Relaxed point defects in ZnO (P63mc)

Each is one defect in a periodic cell, named by the atoms that it adds and removes. Nearby atoms may have rearranged, and its site needn't be the most stable one. Unless it was free, the lattice is the bulk crystal's, which may come from another functional.

One interstitial I atom (IO36Zn36, charge -1), loosely relaxed in r2SCAN:
73
Lattice="9.7045 0 0 4.8523 8.4044 0 0 0 10.4244" pbc="T T T"
Zn 6.549 1.825 0.016
I 9.061 0.36 0.968
O 3.162 1.851 1.974
O 6.439 1.887 2.036
O 8.161 4.622 1.96
O 4.832 4.746 1.972
O 11.299 4.683 1.983
O 6.585 7.408 2.047
O 9.783 7.435 1.962
Zn 4.805 0.909 2.505
Zn 3.234 3.738 2.544
Zn 6.47 3.791 2.497
Zn 8.183 6.482 2.581
Zn 1.625 0.882 2.758
Zn 9.731 3.807 2.793
Zn 11.268 6.476 2.798
Zn 4.904 6.563 2.756
Zn 7.907 1.038 3.11
O 9.715 1.94 3.076
O 12.877 7.422 3.083
O 4.848 0.89 4.476
O 3.282 3.712 4.519
O 6.512 3.777 4.469
O 8.157 6.5 4.543
O 1.778 0.873 4.761
O 9.722 3.887 4.832
O 4.996 6.445 4.761
O 11.195 6.456 4.837
O 8.017 0.982 5.103
Zn 9.827 1.929 5.112
Zn 6.295 1.983 5.132
Zn 12.948 7.339 5.108
Zn 3.342 1.888 5.232
Zn 4.892 4.578 5.219
Zn 6.591 7.416 5.197
Zn 11.44 4.61 5.277
Zn 8.042 4.698 5.266
Zn 9.655 7.509 5.268
O 6.237 2.001 7.04
O 6.574 7.412 7.15
Zn 7.972 1.003 7.152
O 3.327 1.899 7.179
O 9.815 1.895 7.205
O 4.869 4.569 7.167
O 11.421 4.606 7.235
O 8.025 4.682 7.24
O 12.961 7.359 7.202
O 9.661 7.515 7.242
Zn 1.756 0.873 7.606
Zn 9.711 3.823 7.635
Zn 4.972 6.443 7.588
Zn 11.242 6.476 7.638
Zn 4.889 0.957 7.926
Zn 3.294 3.701 7.913
Zn 6.461 3.691 7.929
Zn 8.108 6.522 7.92
O 7.765 1.129 9.061
Zn 9.657 1.844 9.43
Zn 12.931 7.526 9.42
O 1.756 0.885 9.569
O 4.97 6.449 9.552
O 9.741 3.766 9.666
O 11.313 6.491 9.667
O 4.864 0.928 9.887
O 3.253 3.73 9.874
O 6.478 3.733 9.889
O 8.13 6.514 9.87
Zn 3.195 1.84 10.421
Zn 8.151 4.621 10.415
Zn 4.859 4.735 10.419
Zn 11.317 4.672 10.422
Zn 9.78 7.443 10.418
Zn 6.485 7.466 10.405

One interstitial I atom (IO36Zn36, charge +1), loosely relaxed in r2SCAN:
73
Lattice="9.7045 0 0 4.8523 8.4044 0 0 0 10.4244" pbc="T T T"
Zn 3.22 1.888 0.007
Zn 11.346 4.623 0.009
Zn 9.7 7.452 0.044
Zn 4.88 4.678 0.094
Zn 8.12 4.689 0.054
Zn 6.521 7.465 0.054
Zn 7.646 0.668 1.431
O 6.267 1.955 1.647
O 12.922 7.234 1.646
O 9.705 1.845 1.92
O 3.219 1.888 1.963
O 8.111 4.649 2.02
O 11.347 4.618 1.966
O 4.901 4.683 2.047
O 6.479 7.47 2.02
O 9.732 7.469 2.01
Zn 1.66 0.931 2.599
Zn 4.837 0.961 2.559
Zn 3.275 3.74 2.597
Zn 6.503 3.661 2.595
Zn 9.741 3.738 2.6
Zn 8.097 6.523 2.619
Zn 11.352 6.483 2.56
Zn 4.813 6.581 2.594
I 8.486 1.153 3.804
O 4.902 0.961 4.524
O 11.381 6.545 4.527
O 1.793 0.965 4.587
O 6.535 3.701 4.593
O 3.311 3.766 4.568
O 9.835 3.848 4.587
O 8.116 6.539 4.58
O 4.867 6.575 4.594
Zn 4.942 4.698 5.132
Zn 9.756 7.49 5.12
Zn 3.362 1.921 5.203
Zn 8.157 4.677 5.189
Zn 11.442 4.731 5.205
Zn 6.518 7.5 5.188
O 7.645 0.654 5.529
Zn 6.217 2.012 5.503
Zn 10.236 2.159 5.464
Zn 12.952 7.14 5.514
O 4.863 4.662 7.105
O 9.705 7.461 7.097
O 3.207 1.89 7.165
O 11.341 4.616 7.168
O 8.136 4.683 7.162
O 6.518 7.476 7.161
O 9.747 1.879 7.287
O 6.364 1.946 7.479
O 12.962 7.324 7.488
Zn 8.056 0.908 7.652
Zn 4.742 0.861 7.804
Zn 3.282 3.747 7.827
Zn 6.497 3.877 7.823
Zn 4.997 6.467 7.827
Zn 8.119 6.536 7.824
Zn 11.209 6.461 7.805
Zn 1.66 0.891 7.869
Zn 9.707 3.771 7.878
O 1.625 0.913 9.818
O 4.748 0.864 9.756
O 8.032 0.893 9.826
O 9.705 3.72 9.828
O 3.287 3.75 9.795
O 6.499 3.867 9.772
O 4.99 6.485 9.774
O 8.106 6.53 9.792
O 11.222 6.457 9.755
Zn 6.298 1.986 10.027
Zn 12.963 7.251 10.025
Zn 9.709 1.844 10.327

One interstitial I atom (IO36Zn36, charge +3), loosely relaxed in r2SCAN:
73
Lattice="9.7045 0 0 4.8523 8.4044 0 0 0 10.4244" pbc="T T T"
Zn 11.349 4.644 0.027
Zn 4.865 4.681 0.041
Zn 8.115 4.692 0.041
Zn 6.515 7.494 0.045
Zn 6.67 0.196 1.099
O 6.185 1.963 1.687
O 12.937 7.405 1.91
O 9.888 7.57 1.943
O 3.223 1.921 1.955
O 9.802 1.891 1.993
O 4.903 4.651 1.994
O 8.132 4.685 2.007
O 11.356 4.656 1.995
O 6.55 7.482 2.016
Zn 6.533 3.662 2.559
Zn 3.281 3.756 2.621
Zn 9.74 3.806 2.648
Zn 8.194 6.559 2.582
Zn 1.805 0.907 2.686
Zn 4.766 1.07 2.725
Zn 5.049 6.419 2.662
Zn 11.301 6.399 2.764
I 8.634 0.689 3.102
O 6.541 3.703 4.534
O 8.165 6.563 4.539
O 1.655 0.974 4.64
O 4.899 0.957 4.641
O 3.267 3.744 4.581
O 9.755 3.707 4.603
O 4.897 6.536 4.618
O 11.401 6.558 4.679
O 8.154 0.925 5.063
Zn 4.915 4.63 5.166
Zn 8.136 4.693 5.176
Zn 6.551 7.483 5.207
Zn 3.274 1.91 5.275
Zn 11.373 4.647 5.268
Zn 9.742 7.486 5.256
Zn 6.43 1.944 5.352
Zn 9.912 1.981 5.495
Zn 13.025 7.291 5.492
O 4.852 4.657 7.124
O 8.146 4.687 7.137
O 3.214 1.882 7.224
O 11.331 4.644 7.225
O 6.515 7.503 7.165
O 9.721 7.464 7.21
O 6.453 1.899 7.313
O 9.71 1.875 7.399
O 12.971 7.426 7.429
Zn 6.508 3.831 7.731
Zn 4.807 0.918 7.783
Zn 3.266 3.744 7.837
Zn 4.997 6.471 7.777
Zn 8.092 6.529 7.793
Zn 11.267 6.481 7.835
Zn 1.653 0.913 7.906
Zn 8.06 0.946 7.851
Zn 9.703 3.781 7.904
O 6.503 3.935 9.691
O 4.808 0.9 9.764
O 3.269 3.759 9.808
O 5 6.499 9.759
O 8.059 6.521 9.77
O 11.309 6.545 9.849
O 1.58 0.943 9.873
O 7.948 0.893 9.946
O 9.71 3.734 9.873
Zn 13.064 7.321 9.976
Zn 6.271 2.138 10.098
Zn 9.613 7.427 10.317
Zn 3.217 1.89 10.417
Zn 9.643 1.86 10.361

One interstitial I atom (IO36Zn36, atomic moments summing to 0.9 μB), loosely relaxed in r2SCAN:
73
Lattice="9.7045 0 0 4.8523 8.4044 0 0 0 10.4244" pbc="T T T"
Zn 6.533 1.834 0.029
Zn 8.148 4.629 0.003
Zn 11.324 4.67 0
Zn 9.773 7.445 0.001
I 8.9 0.426 0.945
O 3.151 1.855 1.967
O 8.139 4.625 1.969
O 11.292 4.69 1.981
O 4.821 4.75 1.97
O 6.546 7.427 2.016
O 9.772 7.447 1.968
O 6.394 1.912 2.053
Zn 4.776 0.912 2.541
Zn 3.226 3.737 2.543
Zn 6.449 3.81 2.538
Zn 8.162 6.494 2.565
Zn 9.718 3.774 2.746
Zn 11.297 6.506 2.749
Zn 1.637 0.879 2.751
Zn 4.917 6.543 2.761
O 9.669 1.878 2.998
O 12.916 7.498 3.011
Zn 7.806 1.104 3.168
O 4.858 0.894 4.51
O 3.284 3.713 4.514
O 6.509 3.759 4.508
O 8.155 6.499 4.526
O 1.766 0.878 4.742
O 9.723 3.849 4.765
O 4.988 6.455 4.753
O 11.24 6.476 4.769
O 8.021 0.983 5.124
Zn 9.827 1.913 5.108
Zn 12.968 7.358 5.111
Zn 3.331 1.894 5.228
Zn 6.28 1.985 5.222
Zn 4.884 4.586 5.222
Zn 11.425 4.617 5.233
Zn 6.597 7.417 5.203
Zn 9.67 7.489 5.25
Zn 8.058 4.694 5.251
O 6.307 1.959 7.138
Zn 8.019 0.979 7.193
O 3.332 1.897 7.178
O 9.82 1.896 7.216
O 4.878 4.563 7.172
O 11.42 4.608 7.193
O 8.042 4.682 7.222
O 6.575 7.41 7.154
O 12.966 7.358 7.22
O 9.664 7.504 7.219
Zn 1.763 0.867 7.606
Zn 9.72 3.831 7.638
Zn 4.983 6.437 7.593
Zn 11.234 6.469 7.63
Zn 4.871 0.933 7.921
Zn 3.284 3.707 7.902
Zn 6.48 3.714 7.925
Zn 8.117 6.515 7.915
O 7.872 1.069 9.146
Zn 12.942 7.428 9.43
Zn 9.739 1.88 9.456
O 1.749 0.886 9.59
O 4.973 6.455 9.575
O 9.739 3.783 9.67
O 11.292 6.48 9.66
O 4.881 0.925 9.88
O 3.256 3.732 9.863
O 6.493 3.721 9.883
O 8.127 6.517 9.866
Zn 3.22 1.844 10.419
Zn 4.873 4.715 10.42
Zn 6.487 7.469 10.404

One interstitial I atom (IO36Zn36, charge +2, atomic moments summing to 0.9 μB), loosely relaxed in r2SCAN:
73
Lattice="9.7045 0 0 4.8523 8.4044 0 0 0 10.4244" pbc="T T T"
Zn 3.211 1.888 0.022
Zn 11.342 4.622 0.014
Zn 8.116 4.687 0.047
Zn 6.519 7.464 0.049
Zn 9.699 7.452 0.006
Zn 4.882 4.671 0.057
Zn 7.217 0.389 1.359
O 6.22 1.947 1.672
O 12.905 7.151 1.661
O 9.875 1.958 1.898
O 3.25 1.909 1.982
O 11.379 4.636 1.974
O 4.92 4.686 2.013
O 8.12 4.664 2.019
O 6.498 7.479 2.019
O 9.803 7.508 1.998
Zn 1.752 0.913 2.627
Zn 6.505 3.691 2.592
Zn 3.302 3.763 2.605
Zn 9.771 3.855 2.638
Zn 8.131 6.544 2.589
Zn 4.847 6.567 2.589
Zn 4.793 0.974 2.658
Zn 11.347 6.438 2.661
I 8.589 1.245 3.381
O 1.663 0.979 4.624
O 4.903 0.964 4.604
O 6.52 3.704 4.578
O 3.279 3.75 4.571
O 9.784 3.758 4.636
O 4.861 6.579 4.575
O 8.122 6.551 4.553
O 11.379 6.556 4.607
Zn 4.905 4.688 5.131
Zn 3.292 1.913 5.23
Zn 8.125 4.692 5.194
Zn 11.411 4.689 5.245
Zn 6.513 7.484 5.192
Zn 9.731 7.482 5.187
O 8.037 0.894 5.311
Zn 6.346 1.973 5.449
Zn 12.98 7.302 5.438
Zn 9.998 2.035 5.562
O 4.853 4.647 7.1
O 9.698 7.453 7.142
O 3.206 1.875 7.184
O 11.336 4.616 7.196
O 8.134 4.68 7.16
O 6.519 7.478 7.157
O 6.414 1.895 7.407
O 9.736 1.866 7.434
O 12.958 7.384 7.404
Zn 4.762 0.872 7.791
Zn 8.063 0.904 7.797
Zn 3.273 3.731 7.831
Zn 6.492 3.841 7.771
Zn 4.978 6.469 7.768
Zn 8.103 6.527 7.837
Zn 11.24 6.471 7.783
Zn 1.681 0.876 7.91
Zn 9.706 3.788 7.91
O 6.508 3.865 9.732
O 5.013 6.474 9.727
O 11.241 6.462 9.744
O 4.756 0.881 9.752
O 3.281 3.746 9.8
O 8.107 6.53 9.805
O 1.61 0.915 9.86
O 7.989 0.853 9.911
O 9.699 3.715 9.86
Zn 6.277 2.02 10.035
Zn 13 7.186 10.026
Zn 9.667 1.832 10.328
